Relaxed structures: Fd-3m Ca2Nb2O7(110) on P2/c Lu2WO6(001)

1 cell of Ca2Nb2O7(110) on 2 of Lu2WO6(001), with [1-10] along [100]; the film is strained by +1.2% and +0.0% in the plane and −0.2% along its normal. The learned potential PET-MAD placed the film on the substrate, for up to three pairs of terminations. DFT then relaxed up to 6 Å on each side of the interface, with the rest of the substrate held and the rest of the film rigid, and the same atoms of each slab alone.

The interface (20 Ca, 32 Lu, 20 Nb, 166 O and 16 W atoms), relaxed in r2SCAN+rVV10:
254
Lattice="0 7.4543 0 -10.4172 0 0 0 0 56" pbc="T T F"
O -9.249 1.781 7.542
O -4.041 1.781 7.542
O -5.375 6.751 7.685
O -0.166 6.751 7.685
O -6.723 3.152 7.79
O -1.515 3.152 7.79
Lu -8.559 3.941 7.921
Lu -3.35 3.941 7.921
O -8.077 6.14 7.949
O -2.868 6.14 7.949
W -9.17 0.182 8.321
W -3.961 0.182 8.321
O -10.136 4.489 9.45
O -4.927 4.489 9.45
O -7.677 0.702 9.557
O -2.468 0.702 9.557
Lu -6.496 6.093 9.58
Lu -1.287 6.093 9.58
Lu -6.215 2.48 9.67
Lu -1.007 2.48 9.67
O -10.202 0.376 9.908
O -4.994 0.376 9.908
O -7.709 4.088 9.983
O -2.5 4.088 9.983
O -9.668 2.714 11.194
O -4.46 2.714 11.194
W -9.166 4.483 11.226
W -3.958 4.483 11.226
O -8.018 6.123 11.285
O -2.81 6.123 11.285
Lu -8.736 0.713 11.581
Lu -3.528 0.713 11.581
O -5.393 5.592 11.618
O -0.184 5.592 11.618
O -7.036 2.053 11.896
O -1.828 2.053 11.896
O -8.594 4.286 12.988
O -3.386 4.286 12.988
O -10.252 0.738 13.173
O -5.043 0.738 13.173
Lu -6.849 5.606 13.277
Lu -1.641 5.606 13.277
O -7.62 0.177 13.546
O -2.411 0.177 13.546
W -6.485 1.838 13.643
W -1.277 1.838 13.643
O -5.936 3.596 13.643
O -0.727 3.596 13.643
O -7.913 2.248 14.899
O -2.705 2.248 14.899
O -5.394 5.966 14.854
O -0.185 5.966 14.854
Lu -9.175 0.15 15.114
Lu -3.966 0.15 15.114
Lu -9.46 3.877 15.114
Lu -4.252 3.877 15.114
O -7.913 5.506 15.33
O -2.705 5.506 15.33
O -5.394 1.788 15.375
O -0.185 1.788 15.375
O -5.936 4.158 16.585
O -0.727 4.158 16.585
W -6.485 5.916 16.585
W -1.277 5.916 16.585
O -7.62 0.123 16.683
O -2.411 0.123 16.683
Lu -6.849 2.148 16.952
Lu -1.641 2.148 16.952
O -10.252 7.016 17.056
O -5.043 7.016 17.056
O -8.594 3.468 17.241
O -3.386 3.468 17.241
O -7.032 5.717 18.353
O -1.823 5.717 18.353
O -5.374 2.169 18.538
O -0.165 2.169 18.538
Lu -8.777 7.037 18.642
Lu -3.568 7.037 18.642
O -8.006 1.608 18.911
O -2.797 1.608 18.911
W -9.141 3.269 19.008
W -3.932 3.269 19.008
O -9.69 5.027 19.009
O -4.481 5.027 19.009
O -10.232 7.397 20.219
O -5.023 7.397 20.219
O -7.712 3.679 20.264
O -2.504 3.679 20.264
Lu -6.451 1.581 20.479
Lu -1.242 1.581 20.479
Lu -6.166 5.308 20.479
Lu -0.957 5.308 20.479
O -10.232 3.219 20.74
O -5.023 3.219 20.74
O -7.712 6.937 20.695
O -2.504 6.937 20.695
O -8.006 1.554 22.048
O -2.797 1.554 22.048
O -9.69 5.589 21.95
O -4.481 5.589 21.95
W -9.141 7.347 21.951
W -3.932 7.347 21.951
Lu -8.777 3.579 22.317
Lu -3.568 3.579 22.317
O -5.374 0.992 22.421
O -0.165 0.992 22.421
O -7.032 4.899 22.606
O -1.823 4.899 22.606
O -8.535 7.132 23.696
O -3.394 7.129 23.694
O -5.01 3.587 23.933
Lu -1.724 1.007 23.957
O -10.239 3.619 23.964
Lu -6.811 1.036 24.061
O -2.41 3.036 24.304
O -7.609 3.053 24.266
W -6.438 4.692 24.347
W -1.293 4.709 24.38
O -5.93 6.446 24.435
O -0.76 6.496 24.35
O -0.222 1.369 25.579
O -7.926 5.093 25.585
O -2.688 5.068 25.612
O -5.488 1.467 25.718
Lu -9.412 6.732 25.652
Lu -9.111 3.072 25.892
O -7.999 1.001 26.028
O -2.747 0.983 26.014
Lu -3.966 3.017 26.005
O -5.426 4.604 26.135
O -0.195 4.782 26.132
Lu -4.222 6.669 26.101
W -1.249 1.522 27.151
W -6.582 1.361 27.423
O -6.001 7.043 27.398
O -7.632 3.068 27.522
O -2.364 2.987 27.585
Lu -6.935 5.118 27.554
O -8.855 6.336 27.686
O -10.271 2.5 27.808
Lu -1.675 5.143 27.773
O -3.472 5.941 27.872
O -1.081 7.392 27.918
O -5.198 2.275 28.046
O -7.554 0.822 29.05
Nb -8.858 6.678 29.508
O -7.545 5.279 29.599
Ca -8.836 2.87 29.687
O -0.057 5.357 29.765
O -10.04 0.735 30.119
O -0.492 3.049 31.169
Ca -6.154 1.149 31.331
O -4.515 3.006 31.433
O -7.601 2.938 31.489
Ca -6.185 4.841 31.5
O -8.287 6.814 31.484
O -1.541 6.8 31.517
Nb -0.74 1.11 31.637
Nb -0.806 4.961 31.58
O -5.166 6.739 31.737
O -2.323 4.486 32.602
O -2.277 1.636 32.702
O -10.009 5.198 32.915
O -10.012 0.875 33.029
Nb -3.66 3.013 33.009
Ca -3.545 6.783 33.164
Nb -8.523 6.763 33.342
Ca -8.609 3.034 33.452
O -7.398 0.749 33.714
O -4.806 1.572 33.715
O -4.81 4.46 33.723
O -7.4 5.284 33.69
O -6.808 3.04 35.137
O -2.828 3.041 35.116
O -9.411 6.729 35.107
O -5.388 6.775 35.147
O -2.2 6.761 35.079
Ca -0.981 1.224 35.18
Nb -6.053 1.29 35.152
O -10.041 3.043 35.17
Ca -0.942 4.881 35.206
Nb -5.983 4.992 35.152
O -7.368 0.732 36.522
O -4.761 1.601 36.519
O -4.759 4.462 36.523
O -7.374 5.322 36.519
Ca -8.671 3.028 36.943
Nb -3.46 3.03 36.944
Nb -8.669 6.757 36.943
Ca -3.461 6.757 36.943
O -9.966 0.738 37.364
O -2.163 1.598 37.367
O -2.16 4.461 37.364
O -9.972 5.329 37.365
Ca -6.065 1.166 38.78
Nb -0.855 1.167 38.781
O -7.356 3.029 38.78
O -4.168 3.024 38.781
O -0.16 3.032 38.783
Ca -6.067 4.894 38.781
Nb -0.858 4.895 38.781
O -7.961 6.757 38.781
O -4.774 6.756 38.78
O -1.553 6.757 38.779
O -9.967 0.735 40.199
O -2.165 1.595 40.194
O -2.159 4.459 40.198
O -9.97 5.329 40.194
Ca -8.67 3.03 40.618
Nb -3.46 3.03 40.619
Nb -8.669 6.757 40.62
Ca -3.462 6.755 40.618
O -7.368 0.734 41.039
O -4.763 1.602 41.041
O -4.757 4.465 41.039
O -7.372 5.325 41.042
Nb -6.066 1.168 42.456
Ca -0.858 1.166 42.456
O -9.982 3.029 42.456
O -6.762 3.03 42.454
O -2.753 3.03 42.456
Nb -6.064 4.894 42.456
Ca -0.856 4.893 42.455
O -9.377 6.751 42.456
O -5.368 6.76 42.458
O -2.147 6.756 42.455
O -7.433 0.775 43.89
O -4.826 1.593 43.861
O -4.826 4.467 43.86
O -7.432 5.284 43.888
Ca -8.584 3.027 44.161
Nb -8.56 6.757 44.193
Ca -3.519 6.755 44.38
Nb -3.592 3.029 44.535
O -9.987 0.794 44.651
O -9.988 5.269 44.654
O -2.286 1.601 44.933
O -2.288 4.461 44.931
O -5.092 6.757 45.904
Nb -0.753 1.074 46.042
Nb -0.754 4.981 46.043
O -7.528 3.027 46.112
O -4.477 3.031 46.122
O -8.082 6.753 46.082
O -1.597 6.757 46.081
Ca -6.082 1.203 46.166
Ca -6.084 4.859 46.162
O -0.417 3.03 46.36
O -10.217 0.707 47.621
O -10.217 5.358 47.619
Ca -8.775 3.026 47.816
Nb -8.584 6.755 47.893
O -7.666 0.8 48.379
O -7.666 5.261 48.386

The strained slab of Fd-3m Ca2Nb2O7(110) alone (20 Ca, 20 Nb and 70 O atoms), relaxed in r2SCAN+rVV10:
110
Lattice="0 7.4543 0 -10.4172 0 0 0 0 33.6" pbc="T T F"
O -7.664 0.794 7.199
O -7.663 5.258 7.211
Nb -8.584 6.754 7.687
Ca -8.805 3.007 7.75
O -10.204 0.716 7.962
O -10.218 5.374 7.955
O -0.477 3.038 9.172
Ca -6.161 1.163 9.403
O -4.513 3.029 9.382
Ca -6.163 4.889 9.393
Nb -0.756 1.081 9.524
O -7.594 3.025 9.473
Nb -0.758 4.982 9.519
O -8.084 6.761 9.498
O -1.597 6.767 9.492
O -5.115 6.752 9.64
O -2.304 1.607 10.641
O -2.317 4.47 10.627
O -9.993 0.819 10.905
Nb -3.616 3.035 10.943
O -9.994 5.248 10.9
Ca -3.521 6.776 11.116
Ca -8.618 3.054 11.446
Nb -8.562 6.763 11.405
O -7.426 0.763 11.71
O -4.833 1.593 11.675
O -4.835 4.456 11.687
O -7.423 5.308 11.709
Ca -1.008 1.23 13.135
Nb -6.031 1.302 13.125
O -10.049 3.035 13.143
O -6.811 3.048 13.127
O -2.831 3.035 13.098
Ca -1.002 4.846 13.143
Nb -5.96 4.986 13.127
O -9.445 6.76 13.098
O -5.389 6.782 13.118
O -2.206 6.761 13.059
O -7.359 0.737 14.511
O -4.753 1.606 14.507
O -4.75 4.467 14.512
O -7.365 5.328 14.507
Ca -8.662 3.033 14.932
Nb -3.452 3.035 14.933
Nb -8.66 6.762 14.932
Ca -3.452 6.762 14.931
O -9.957 0.743 15.352
O -2.154 1.603 15.355
O -2.151 4.466 15.352
O -9.963 5.334 15.354
Ca -6.056 1.171 16.768
Nb -0.847 1.172 16.77
O -7.347 3.034 16.768
O -4.159 3.029 16.77
O -0.151 3.037 16.771
Ca -6.058 4.899 16.769
Nb -0.849 4.9 16.769
O -7.953 6.762 16.77
O -4.765 6.761 16.769
O -1.545 6.762 16.767
O -9.959 0.74 18.187
O -2.157 1.6 18.183
O -2.151 4.464 18.186
O -9.961 5.334 18.183
Ca -8.661 3.035 18.607
Nb -3.452 3.035 18.607
Nb -8.66 6.762 18.608
Ca -3.454 6.76 18.607
O -7.36 0.739 19.028
O -4.755 1.607 19.029
O -4.748 4.47 19.028
O -7.363 5.33 19.031
Nb -6.058 1.173 20.445
Ca -0.849 1.171 20.445
O -9.974 3.034 20.444
O -6.753 3.035 20.442
O -2.744 3.035 20.445
Nb -6.055 4.899 20.445
Ca -0.848 4.898 20.444
O -9.368 6.756 20.445
O -5.359 6.765 20.446
O -2.139 6.761 20.444
O -4.818 1.598 21.85
O -4.817 4.472 21.848
O -7.424 0.78 21.879
O -7.423 5.289 21.877
Ca -8.575 3.032 22.15
Nb -8.552 6.762 22.181
Ca -3.51 6.76 22.368
Nb -3.583 3.034 22.523
O -9.978 0.799 22.639
O -9.98 5.274 22.642
O -2.278 1.606 22.922
O -2.28 4.466 22.919
O -5.083 6.762 23.892
Nb -0.744 1.079 24.031
Nb -0.745 4.986 24.031
O -7.52 3.032 24.101
O -4.468 3.035 24.111
O -8.073 6.758 24.07
O -1.589 6.762 24.07
Ca -6.074 1.208 24.154
Ca -6.075 4.864 24.15
O -0.409 3.035 24.349
O -10.208 0.712 25.609
O -10.209 5.363 25.608
Ca -8.767 3.031 25.805
Nb -8.576 6.76 25.881
O -7.658 0.805 26.368
O -7.658 5.266 26.375

The interface (20 Ca, 32 Lu, 20 Nb, 166 O and 16 W atoms), relaxed in r2SCAN+rVV10:
254
Lattice="0 7.4543 0 -10.4172 0 0 0 0 56" pbc="T T F"
O -8.381 0.87 7.132
O -3.172 0.87 7.132
O -10.351 6.546 8.294
O -5.143 6.546 8.294
W -9.089 0.436 8.621
W -3.881 0.436 8.621
Lu -9.206 4.472 8.619
Lu -3.997 4.472 8.619
O -9.921 2.238 8.694
O -4.712 2.238 8.694
O -7.967 6.17 8.712
O -2.759 6.17 8.712
O -7.777 0.897 10.015
O -2.568 0.897 10.015
O -5.289 4.483 10.176
O -0.08 4.483 10.176
Lu -6.498 6.3 10.214
Lu -1.29 6.3 10.214
Lu -6.154 2.369 10.42
Lu -0.946 2.369 10.42
O -7.966 4.023 10.385
O -2.758 4.023 10.385
O -10.323 0.431 10.587
O -5.114 0.431 10.587
O -9.731 2.741 11.893
O -4.522 2.741 11.893
W -9.165 4.483 11.851
W -3.957 4.483 11.851
O -7.959 6.103 11.879
O -2.751 6.103 11.879
Lu -8.83 0.678 12.118
Lu -3.621 0.678 12.118
O -5.309 5.643 12.306
O -0.101 5.643 12.306
O -7.079 2.046 12.495
O -1.87 2.046 12.495
O -8.594 4.286 13.589
O -3.386 4.286 13.589
O -10.252 0.738 13.774
O -5.043 0.738 13.774
Lu -6.849 5.606 13.878
Lu -1.641 5.606 13.878
O -7.62 0.177 14.147
O -2.411 0.177 14.147
W -6.485 1.838 14.245
W -1.277 1.838 14.245
O -5.936 3.596 14.245
O -0.727 3.596 14.245
O -7.913 2.248 15.5
O -2.705 2.248 15.5
O -5.394 5.966 15.455
O -0.185 5.966 15.455
Lu -9.175 0.15 15.716
Lu -3.966 0.15 15.716
Lu -9.46 3.877 15.716
Lu -4.252 3.877 15.716
O -7.913 5.506 15.931
O -2.705 5.506 15.931
O -5.394 1.788 15.976
O -0.185 1.788 15.976
O -5.936 4.158 17.186
O -0.727 4.158 17.186
W -6.485 5.916 17.187
W -1.277 5.916 17.187
O -7.62 0.123 17.284
O -2.411 0.123 17.284
Lu -6.849 2.148 17.553
Lu -1.641 2.148 17.553
O -10.252 7.016 17.657
O -5.043 7.016 17.657
O -8.594 3.468 17.842
O -3.386 3.468 17.842
O -7.032 5.717 18.954
O -1.823 5.717 18.954
O -5.374 2.169 19.139
O -0.165 2.169 19.139
Lu -8.777 7.037 19.243
Lu -3.568 7.037 19.243
O -8.006 1.608 19.512
O -2.797 1.608 19.512
W -9.141 3.269 19.61
W -3.932 3.269 19.61
O -9.69 5.027 19.61
O -4.481 5.027 19.61
O -10.232 7.397 20.82
O -5.023 7.397 20.82
O -7.712 3.679 20.865
O -2.504 3.679 20.865
Lu -6.451 1.581 21.081
Lu -1.242 1.581 21.081
Lu -6.166 5.308 21.081
Lu -0.957 5.308 21.081
O -10.232 3.219 21.341
O -5.023 3.219 21.341
O -7.712 6.937 21.296
O -2.504 6.937 21.296
O -8.006 1.554 22.649
O -2.797 1.554 22.649
O -9.69 5.589 22.552
O -4.481 5.589 22.552
W -9.141 7.347 22.552
W -3.932 7.347 22.552
Lu -8.777 3.579 22.919
Lu -3.568 3.579 22.919
O -5.374 0.992 23.022
O -0.165 0.992 23.022
O -7.032 4.899 23.207
O -1.823 4.899 23.207
O -3.38 7.142 24.308
O -8.557 7.174 24.323
O -5.117 3.532 24.453
O -10.242 3.557 24.522
Lu -6.816 1.063 24.64
Lu -1.611 0.996 24.653
O -2.413 3.027 24.832
O -7.663 3.078 24.948
W -1.24 4.669 24.947
O -0.678 6.421 24.911
O -5.951 6.5 24.936
W -6.495 4.715 24.967
O -0.084 1.282 26.151
O -2.616 5.136 26.213
O -5.387 1.413 26.299
Lu -3.883 3.001 26.432
O -7.76 5.199 26.384
Lu -9.498 6.731 26.36
Lu -4.249 6.763 26.352
O -5.214 4.725 26.502
Lu -9.17 2.956 26.597
O -2.654 0.734 26.666
O -0.09 4.655 26.705
O -7.865 0.829 26.897
O -2.159 2.938 27.68
W -1.223 1.27 28.007
W -6.466 1.448 28.042
O -7.451 3.079 27.965
O -0.547 6.902 28.015
O -5.71 7.092 28.107
Lu -6.262 4.91 28.244
Lu -1.65 4.932 28.216
O -4.993 2.766 28.42
O -10.217 2.248 28.488
O -3.775 5.208 28.691
O -2.089 0.959 29.538
O -6.841 1.214 29.817
Nb -3.953 3.655 30.079
O -2.133 3.959 30.164
O -5.688 4.806 30.283
Ca -3.915 7.151 30.262
O -4.53 1.911 30.787
Ca -1.135 1.345 31.778
Nb -6.241 1.509 31.848
O -9.979 7.009 31.888
O -5.657 6.975 31.889
O -6.935 3.266 31.969
O -4.02 4.111 31.985
O -2.599 6.975 31.972
Ca -1.203 5.159 32.103
O -0.209 3.244 32.249
Nb -6.146 5.113 32.217
O -7.708 0.938 32.998
O -7.787 5.585 33
O -5.101 1.839 33.356
Nb -9.11 7.065 33.465
Ca -8.972 3.284 33.608
Nb -3.794 3.343 33.834
O -5.283 4.918 33.839
Ca -3.798 7.104 33.854
O -2.509 1.963 34.078
O -10.283 1.031 34.17
O -2.513 4.738 34.166
O -10.291 5.608 34.172
O -7.719 3.355 35.547
O -8.327 7.055 35.549
O -1.907 7.072 35.536
Nb -1.169 1.377 35.567
Ca -6.467 1.469 35.614
O -4.524 3.265 35.577
O -0.495 3.32 35.598
Nb -1.098 5.107 35.576
Ca -6.533 5.311 35.732
O -5.142 7.13 35.654
O -10.288 1.051 36.975
O -2.486 1.911 36.97
O -2.48 4.775 36.974
O -10.291 5.644 36.97
Ca -8.991 3.346 37.394
Nb -3.781 3.346 37.394
Nb -8.99 7.073 37.395
Ca -3.783 7.071 37.394
O -7.689 1.05 37.815
O -5.084 1.918 37.817
O -5.078 4.781 37.815
O -7.692 5.641 37.818
Nb -6.387 1.484 39.232
Ca -1.179 1.482 39.232
O -10.303 3.345 39.231
O -7.083 3.346 39.23
O -3.074 3.345 39.232
Nb -6.385 5.21 39.232
Ca -1.177 5.209 39.231
O -9.698 7.067 39.232
O -5.689 7.075 39.234
O -2.469 7.072 39.231
O -7.689 1.048 40.649
O -5.082 1.917 40.645
O -7.695 5.638 40.645
O -5.08 4.778 40.65
Ca -8.992 3.344 41.07
Nb -3.781 3.346 41.071
Nb -8.99 7.073 41.07
Ca -3.782 7.073 41.069
O -10.287 1.054 41.49
O -2.484 1.914 41.493
O -2.481 4.777 41.49
O -10.293 5.645 41.492
Ca -6.386 1.482 42.907
Nb -1.176 1.483 42.908
O -7.677 3.345 42.907
O -4.489 3.34 42.908
O -0.48 3.348 42.909
Ca -6.388 5.209 42.907
Nb -1.179 5.211 42.907
O -8.282 7.073 42.908
O -5.095 7.072 42.907
O -1.874 7.073 42.905
O -10.355 1.056 44.311
O -2.544 1.873 44.339
O -2.545 4.818 44.341
O -10.356 5.636 44.312
Nb -3.673 3.345 44.644
Ca -3.696 7.07 44.613
Ca -9.049 3.344 44.831
Nb -9.122 7.072 44.986
O -5.101 1.857 45.105
O -5.099 4.837 45.102
O -7.818 1.05 45.382
O -7.816 5.644 45.385
O -0.204 3.345 46.355
Nb -6.284 1.569 46.494
O -7.127 3.346 46.533
O -3.194 3.341 46.533
Nb -6.282 5.117 46.494
Ca -1.196 1.447 46.613
Ca -1.195 5.246 46.617
O -10.006 7.074 46.574
O -2.641 7.07 46.563
O -5.947 7.073 46.811
O -5.33 1.946 48.071
O -5.329 4.75 48.072
Nb -3.697 3.344 48.344
Ca -3.888 7.069 48.268
O -2.779 1.849 48.837
O -2.779 4.843 48.831
